Relaxed crystal structures

MgAg2 (P-3m1), no spin, relaxed in r2SCAN:
{"group": "P-3m1", "cell": {"a": 2.998, "c": 6.941}, "sites": [["Mg", "1a", 0, 0, 0], ["Ag", "2d", "1/3", "2/3", 0.3308]]}

Mg3Ag5 (P-4m2), relaxed in r2SCAN:
{"group": "P-4m2", "cell": {"a": 4.088, "c": 8.513}, "sites": [["Mg", "1a", 0, 0, 0], ["Mg", "2g", 0, 0.5, 0.2647], ["Ag", "1b", 0.5, 0.5, 0], ["Ag", "2g", 0, 0.5, 0.7526], ["Ag", "1c", 0.5, 0.5, 0.5], ["Ag", "1d", 0, 0, 0.5]]}

Mg5Ag9 (Cm), no spin, relaxed in r2SCAN:
{"group": "Cm", "cell": {"a": 9.332, "b": 4.134, "c": 12.971, "beta": 97.34}, "sites": [["Mg", "2a", 0, 0, 0], ["Mg", "2a", 0.7191, 0, 0.0816], ["Mg", "2a", 0.5737, 0, 0.3519], ["Mg", "2a", -0.0127, 0, 0.5115], ["Mg", "2a", 0.8423, 0, 0.7824], ["Ag", "2a", 0.4298, 0, 0.1433], ["Ag", "2a", 0.1445, 0, 0.2153], ["Ag", "2a", 0.8619, 0, 0.2927], ["Ag", "2a", 0.2799, 0, 0.4319], ["Ag", "2a", 0.6986, 0, 0.5716], ["Ag", "2a", 0.4155, 0, 0.6468], ["Ag", "2a", 0.1317, 0, 0.7191], ["Ag", "2a", 0.5649, 0, 0.8611], ["Ag", "2a", 0.2823, 0, 0.9325]]}

Mg5Ag9 (Cm), relaxed in r2SCAN:
{"group": "Cm", "cell": {"a": 9.33, "b": 4.133, "c": 12.978, "beta": 97.38}, "sites": [["Mg", "2a", 0, 0, 0], ["Mg", "2a", 0.719, 0, 0.0815], ["Mg", "2a", 0.5737, 0, 0.3519], ["Mg", "2a", -0.0127, 0, 0.5114], ["Mg", "2a", 0.8425, 0, 0.7823], ["Ag", "2a", 0.4297, 0, 0.1433], ["Ag", "2a", 0.1445, 0, 0.2152], ["Ag", "2a", 0.8619, 0, 0.2926], ["Ag", "2a", 0.2799, 0, 0.4318], ["Ag", "2a", 0.6986, 0, 0.5715], ["Ag", "2a", 0.4156, 0, 0.6468], ["Ag", "2a", 0.1319, 0, 0.7189], ["Ag", "2a", 0.5649, 0, 0.8611], ["Ag", "2a", 0.2824, 0, 0.9323]]}

Mg5Ag9 (Cm), relaxed in LDA:
{"group": "Cm", "cell": {"a": 9.123, "b": 4.03, "c": 12.72, "beta": 97.43}, "sites": [["Mg", "2a", 0, 0, 0], ["Mg", "2a", 0.7197, 0, 0.0819], ["Mg", "2a", 0.5736, 0, 0.3513], ["Mg", "2a", -0.0126, 0, 0.5121], ["Mg", "2a", 0.8418, 0, 0.7827], ["Ag", "2a", 0.4301, 0, 0.1437], ["Ag", "2a", 0.1453, 0, 0.2157], ["Ag", "2a", 0.8618, 0, 0.2928], ["Ag", "2a", 0.2803, 0, 0.4324], ["Ag", "2a", 0.6987, 0, 0.5717], ["Ag", "2a", 0.4155, 0, 0.6472], ["Ag", "2a", 0.1316, 0, 0.7188], ["Ag", "2a", 0.5649, 0, 0.8611], ["Ag", "2a", 0.2823, 0, 0.9327]]}

Mg5Ag9 (P4/mmm), relaxed in r2SCAN:
{"group": "P4/mmm", "cell": {"a": 3.37, "c": 21.844}, "sites": [["Mg", "1a", 0, 0, 0], ["Mg", "2h", 0.5, 0.5, 0.2129], ["Mg", "2g", 0, 0, 0.426], ["Ag", "2h", 0.5, 0.5, 0.0701], ["Ag", "2g", 0, 0, 0.1426], ["Ag", "2g", 0, 0, 0.2834], ["Ag", "2h", 0.5, 0.5, 0.3557], ["Ag", "1d", 0.5, 0.5, 0.5]]}

Mg5Ag9 (Pmma), relaxed in r2SCAN:
{"group": "Pmma", "cell": {"a": 4.794, "b": 21.295, "c": 4.864}, "sites": [["Mg", "2e", 0.25, 0, 0.2883], ["Mg", "4k", 0.25, 0.2133, 0.7872], ["Mg", "4k", 0.25, 0.4257, 0.2817], ["Ag", "4k", 0.25, 0.0706, 0.7973], ["Ag", "4k", 0.25, 0.1426, 0.2969], ["Ag", "4k", 0.25, 0.2838, 0.2946], ["Ag", "4k", 0.25, 0.3558, 0.7932], ["Ag", "2f", 0.25, 0.5, 0.7854]]}
